Relaxed structures: C2/m AlNbO4(001) on P63/mmc MoSe2(0001)

4 cells of AlNbO4(001) on 10 of MoSe2(0001), with [110] along [11-20]; the film is strained by +4.7% and −0.3% in the plane and −1.1% along its normal. The learned potential PET-MAD placed the film on the substrate, for up to three pairs of terminations. DFT then relaxed up to 6 Å on each side of the interface, with the rest of the substrate held and the rest of the film rigid, and the same atoms of each slab alone.

The interface (24 Al, 40 Mo, 24 Nb, 96 O and 80 Se atoms), relaxed in r2SCAN+rVV10:
264
Lattice="-6.6199 0 0 -1.655 -14.3326 0 0 0 56" pbc="T T F"
Se -6.615 -13.377 6.746
Se -3.305 -13.377 6.746
Se -4.96 -10.511 6.746
Se -1.65 -10.511 6.746
Se -6.615 -7.644 6.746
Se -3.305 -7.644 6.746
Se -4.96 -4.778 6.746
Se -1.65 -4.778 6.746
Se -6.615 -1.911 6.746
Se -3.305 -1.911 6.746
Mo -4.962 -12.422 8.401
Mo -1.652 -12.422 8.401
Mo -6.617 -9.556 8.401
Mo -3.307 -9.556 8.401
Mo -4.962 -6.689 8.401
Mo -1.652 -6.689 8.401
Mo -6.617 -3.823 8.401
Mo -3.307 -3.823 8.401
Mo -4.962 -0.956 8.401
Mo -1.652 -0.956 8.401
Se -6.617 -13.379 10.05
Se -3.308 -13.379 10.05
Se -4.963 -10.512 10.05
Se -1.653 -10.512 10.05
Se -6.617 -7.646 10.05
Se -3.307 -7.646 10.05
Se -4.962 -4.779 10.05
Se -1.653 -4.779 10.05
Se -6.617 -1.913 10.05
Se -3.307 -1.913 10.05
Se -4.965 -12.422 13.335
Se -1.655 -12.422 13.335
Se -6.62 -9.555 13.335
Se -3.31 -9.555 13.335
Se -4.965 -6.689 13.335
Se -1.655 -6.689 13.335
Se -6.62 -3.822 13.335
Se -3.31 -3.822 13.335
Se -4.965 -0.956 13.335
Se -1.655 -0.956 13.335
Mo -6.62 -13.377 14.994
Mo -3.31 -13.377 14.994
Mo -4.965 -10.511 14.994
Mo -1.655 -10.511 14.994
Mo -6.62 -7.644 14.994
Mo -3.31 -7.644 14.994
Mo -4.965 -4.777 14.994
Mo -1.655 -4.777 14.994
Mo -6.62 -1.911 14.994
Mo -3.31 -1.911 14.994
Se -4.965 -12.422 16.654
Se -1.655 -12.422 16.654
Se -6.62 -9.555 16.654
Se -3.31 -9.555 16.654
Se -4.965 -6.689 16.654
Se -1.655 -6.689 16.654
Se -6.62 -3.822 16.654
Se -3.31 -3.822 16.654
Se -4.965 -0.956 16.654
Se -1.655 -0.956 16.654
Se -6.62 -13.377 19.898
Se -3.31 -13.377 19.898
Se -4.965 -10.511 19.898
Se -1.655 -10.511 19.898
Se -6.62 -7.644 19.898
Se -3.31 -7.644 19.898
Se -4.965 -4.777 19.898
Se -1.655 -4.777 19.898
Se -6.62 -1.911 19.898
Se -3.31 -1.911 19.898
Mo -4.965 -12.422 21.557
Mo -1.655 -12.422 21.557
Mo -6.62 -9.555 21.557
Mo -3.31 -9.555 21.557
Mo -4.965 -6.689 21.557
Mo -1.655 -6.689 21.557
Mo -6.62 -3.822 21.557
Mo -3.31 -3.822 21.557
Mo -4.965 -0.956 21.557
Mo -1.655 -0.956 21.557
Se -6.62 -13.377 23.216
Se -3.31 -13.377 23.216
Se -4.965 -10.511 23.216
Se -1.655 -10.511 23.216
Se -6.62 -7.644 23.216
Se -3.31 -7.644 23.216
Se -4.965 -4.777 23.216
Se -1.655 -4.777 23.216
Se -6.62 -1.911 23.216
Se -3.31 -1.911 23.216
Se -1.663 -12.434 26.45
Se -3.326 -9.551 26.419
Se -6.639 -9.549 26.426
Se -4.992 -6.669 26.436
Se -1.681 -6.671 26.441
Se -4.968 -12.43 26.452
Se -6.642 -3.809 26.477
Se -3.328 -3.81 26.474
Se -4.976 -0.961 26.482
Se -1.659 -0.96 26.484
Mo -6.625 -13.366 28.116
Mo -3.313 -13.371 28.125
Mo -4.975 -10.498 28.08
Mo -1.677 -10.508 28.083
Mo -6.645 -7.637 28.086
Mo -3.34 -7.645 28.081
Mo -4.987 -4.777 28.12
Mo -1.679 -4.778 28.124
Mo -3.317 -1.905 28.14
Mo -6.63 -1.91 28.151
Se -6.638 -9.551 29.725
Se -3.329 -9.547 29.744
Se -1.693 -6.717 29.75
Se -4.965 -12.38 29.757
Se -1.657 -12.404 29.764
Se -4.989 -6.699 29.751
Se -6.642 -3.844 29.784
Se -3.332 -3.826 29.784
Se -4.962 -0.935 29.786
Se -1.664 -0.943 29.796
O -2.69 -11.277 32.635
O -3.906 -7.715 32.63
O -5.154 -4.131 32.641
O -6.422 -0.525 32.645
O -4.323 -13.713 32.69
O -5.541 -10.14 32.696
O -6.763 -6.557 32.689
O -1.407 -2.961 32.688
O -6.453 -12.431 32.82
O -1.045 -8.848 32.822
O -2.267 -5.263 32.811
O -3.54 -1.683 32.816
Al -4.496 -11.796 32.928
Al -5.711 -8.215 32.942
Al -6.956 -4.628 32.928
Al -1.603 -1.042 32.916
Nb -7.581 -10.81 33.184
Nb -2.179 -7.225 33.17
Nb -3.422 -3.646 33.165
Nb -4.687 -0.065 33.176
O -4.422 -11.744 34.718
O -5.646 -8.159 34.723
O -6.896 -4.574 34.717
O -1.533 -0.99 34.712
O -7.665 -10.844 34.968
O -2.273 -7.258 34.958
O -3.508 -3.682 34.955
O -4.764 -0.098 34.962
Nb -4.509 -11.79 36.502
Nb -5.748 -8.206 36.507
Nb -6.989 -4.621 36.5
Nb -1.613 -1.039 36.496
O -4.413 -13.752 36.674
O -5.655 -10.17 36.674
O -6.892 -6.586 36.673
O -1.513 -3.002 36.672
Al -7.544 -10.79 36.805
Al -2.163 -7.206 36.798
Al -3.405 -3.624 36.795
Al -4.648 -0.042 36.8
O -6.561 -12.462 37.022
O -2.744 -11.336 37.031
O -1.181 -8.879 37.023
O -3.982 -7.753 37.031
O -2.421 -5.296 37.021
O -5.223 -4.17 37.027
O -3.663 -1.714 37.02
O -6.467 -0.586 37.027
O -4.644 -11.859 38.74
O -7.453 -10.749 38.745
O -5.885 -8.276 38.74
O -2.075 -7.166 38.745
O -7.127 -4.693 38.74
O -3.316 -3.583 38.745
O -1.748 -1.11 38.74
O -4.557 0.001 38.745
Al -6.463 -12.417 38.955
Al -1.084 -8.834 38.955
Al -2.325 -5.251 38.955
Al -3.566 -1.667 38.955
O -1.742 -13.045 39.129
O -2.983 -9.462 39.129
O -4.225 -5.879 39.129
O -5.466 -2.296 39.129
Nb -2.891 -11.427 39.304
Nb -4.133 -7.844 39.304
Nb -5.374 -4.261 39.304
Nb -6.615 -0.677 39.304
O -6.325 -12.334 40.77
O -7.566 -8.751 40.77
O -2.187 -5.168 40.77
O -3.429 -1.585 40.77
O -3.021 -11.468 41.095
O -4.263 -7.885 41.095
O -5.504 -4.302 41.095
O -0.125 -0.719 41.095
Nb -6.46 -12.374 42.56
Nb -1.081 -8.791 42.56
Nb -2.322 -5.208 42.56
Nb -3.563 -1.625 42.56
O -7.602 -10.752 42.735
O -2.223 -7.169 42.735
O -3.464 -3.586 42.735
O -4.705 -0.003 42.735
Al -2.885 -11.39 42.91
Al -4.127 -7.807 42.91
Al -5.368 -4.224 42.91
Al -6.609 -0.641 42.91
O -1.893 -13.05 43.118
O -4.704 -11.949 43.127
O -3.134 -9.467 43.118
O -5.946 -8.366 43.127
O -4.375 -5.884 43.118
O -0.567 -4.783 43.127
O -5.616 -2.3 43.118
O -1.808 -1.2 43.127
O -6.607 -12.466 44.844
O -2.788 -11.341 44.839
O -1.228 -8.883 44.844
O -4.03 -7.758 44.839
O -2.47 -5.3 44.844
O -5.271 -4.174 44.839
O -3.711 -1.717 44.844
O -6.512 -0.591 44.839
Al -1.803 -13.014 45.061
Al -3.045 -9.431 45.061
Al -4.286 -5.848 45.061
Al -5.527 -2.265 45.061
O -3.695 -13.636 45.191
O -4.937 -10.053 45.191
O -6.178 -6.47 45.191
O -0.799 -2.887 45.191
Nb -4.845 -12.018 45.365
Nb -6.087 -8.435 45.365
Nb -0.708 -4.851 45.365
Nb -1.949 -1.268 45.365
O -1.681 -12.958 46.903
O -2.922 -9.374 46.903
O -4.163 -5.791 46.903
O -5.404 -2.208 46.903
O -4.934 -12.067 47.15
O -6.176 -8.484 47.15
O -0.797 -4.9 47.15
O -2.038 -1.317 47.15
Nb -1.768 -12.988 48.69
Nb -3.009 -9.405 48.69
Nb -4.251 -5.822 48.69
Nb -5.492 -2.239 48.69
Al -4.867 -12.006 48.934
Al -6.109 -8.422 48.934
Al -0.73 -4.839 48.934
Al -1.971 -1.256 48.934
O -2.91 -11.37 49.06
O -4.152 -7.787 49.06
O -5.393 -4.204 49.06
O -6.634 -0.621 49.06
O -3.792 -13.667 49.19
O -6.666 -12.514 49.248
O -5.033 -10.084 49.19
O -1.287 -8.931 49.248
O -6.274 -6.501 49.19
O -2.528 -5.348 49.248
O -0.896 -2.918 49.19
O -3.769 -1.765 49.248

The strained slab of C2/m AlNbO4(001) alone (24 Al, 24 Nb and 96 O atoms), relaxed in r2SCAN+rVV10:
144
Lattice="-6.6199 0 0 -1.655 -14.3326 0 0 0 30.24" pbc="T T F"
O -0.796 -5.988 6.749
O -2.598 -11.18 6.823
O -3.765 -8.071 6.767
O -5.398 -3.747 6.804
O -4.334 -13.655 6.934
O -5.366 -10.521 6.943
O -1.7 -3.061 6.945
O -6.609 -0.683 6.914
O -6.819 -12.584 7.024
O -7.239 -8.831 7.006
O -3.647 -1.577 7.001
Al -4.197 -11.897 7.222
Al -5.342 -8.768 7.238
Al -7.027 -4.298 7.188
Al -1.822 -0.99 7.196
O -3.21 -5.453 7.275
Nb -7.502 -10.809 7.412
Nb -2.199 -7.128 7.381
Nb -4.91 -0.103 7.42
Nb -3.648 -3.633 7.47
O -5.48 -8.231 8.936
O -4.274 -11.784 8.999
O -6.921 -4.467 8.973
O -1.642 -1.023 8.977
O -7.626 -10.816 9.205
O -2.198 -7.293 9.177
O -4.861 -0.112 9.218
O -3.669 -3.547 9.263
Nb -5.725 -8.206 10.725
Nb -4.499 -11.799 10.771
Nb -7.006 -4.612 10.754
Nb -1.643 -1.046 10.763
O -4.44 -13.756 10.932
O -5.638 -10.168 10.911
O -6.861 -6.588 10.869
O -1.543 -3.004 10.945
Al -7.54 -10.786 11.045
Al -2.151 -7.213 11.021
Al -4.676 -0.041 11.044
Al -3.434 -3.608 11.058
O -6.566 -12.453 11.273
O -2.736 -11.336 11.299
O -1.167 -8.873 11.269
O -3.975 -7.749 11.276
O -2.419 -5.303 11.258
O -5.245 -4.176 11.305
O -3.682 -1.702 11.297
O -6.493 -0.585 11.284
O -6.216 -14.329 12.996
O -4.649 -11.856 12.991
O -7.458 -10.746 12.996
O -5.89 -8.273 12.991
O -2.079 -7.163 12.996
O -7.131 -4.69 12.991
O -3.32 -3.579 12.996
O -1.752 -1.107 12.991
Al -6.467 -12.414 13.206
Al -1.089 -8.831 13.206
Al -2.33 -5.247 13.206
Al -3.571 -1.664 13.206
O -1.747 -13.042 13.38
O -2.988 -9.459 13.38
O -4.229 -5.876 13.38
O -5.47 -2.293 13.38
Nb -2.896 -11.424 13.555
Nb -4.137 -7.841 13.555
Nb -5.378 -4.257 13.555
Nb -6.62 -0.674 13.555
O -6.329 -12.331 15.022
O -7.571 -8.748 15.022
O -2.192 -5.165 15.022
O -3.433 -1.581 15.022
O -3.026 -11.465 15.346
O -4.267 -7.882 15.346
O -5.508 -4.299 15.346
O -0.13 -0.716 15.346
Nb -6.464 -12.371 16.812
Nb -1.085 -8.788 16.812
Nb -2.327 -5.205 16.812
Nb -3.568 -1.622 16.812
O -7.606 -10.749 16.987
O -2.227 -7.166 16.987
O -3.469 -3.583 16.987
O -4.71 0 16.987
Al -2.89 -11.387 17.161
Al -4.131 -7.804 17.161
Al -5.372 -4.221 17.161
Al -6.614 -0.638 17.161
O -1.897 -13.047 17.369
O -4.709 -11.946 17.379
O -3.138 -9.464 17.369
O -5.95 -8.363 17.379
O -4.38 -5.88 17.369
O -0.571 -4.78 17.379
O -5.621 -2.297 17.369
O -1.813 -1.196 17.379
O -6.612 -12.463 19.095
O -2.793 -11.338 19.09
O -1.233 -8.88 19.095
O -4.034 -7.754 19.09
O -2.474 -5.297 19.095
O -5.275 -4.171 19.09
O -3.715 -1.714 19.095
O -6.517 -0.588 19.09
Al -1.808 -13.011 19.313
Al -3.049 -9.428 19.313
Al -4.29 -5.845 19.313
Al -5.532 -2.261 19.313
O -3.7 -13.633 19.442
O -4.941 -10.05 19.442
O -6.182 -6.467 19.442
O -0.804 -2.884 19.442
Nb -4.85 -12.015 19.617
Nb -6.091 -8.432 19.617
Nb -0.712 -4.848 19.617
Nb -1.954 -1.265 19.617
O -1.685 -12.954 21.154
O -2.926 -9.371 21.154
O -4.167 -5.788 21.154
O -5.409 -2.205 21.154
O -4.939 -12.064 21.402
O -6.18 -8.48 21.402
O -0.801 -4.897 21.402
O -2.042 -1.314 21.402
Nb -1.773 -12.985 22.941
Nb -3.014 -9.402 22.941
Nb -4.255 -5.819 22.941
Nb -5.496 -2.236 22.941
Al -4.872 -12.002 23.185
Al -6.113 -8.419 23.185
Al -0.734 -4.836 23.185
Al -1.976 -1.253 23.185
O -2.915 -11.367 23.312
O -4.156 -7.784 23.312
O -5.397 -4.201 23.312
O -6.638 -0.618 23.312
O -3.796 -13.664 23.442
O -5.038 -10.081 23.442
O -6.279 -6.498 23.442
O -0.9 -2.915 23.442
O -6.67 -12.511 23.499
O -1.292 -8.928 23.499
O -2.533 -5.345 23.499
O -3.774 -1.762 23.499
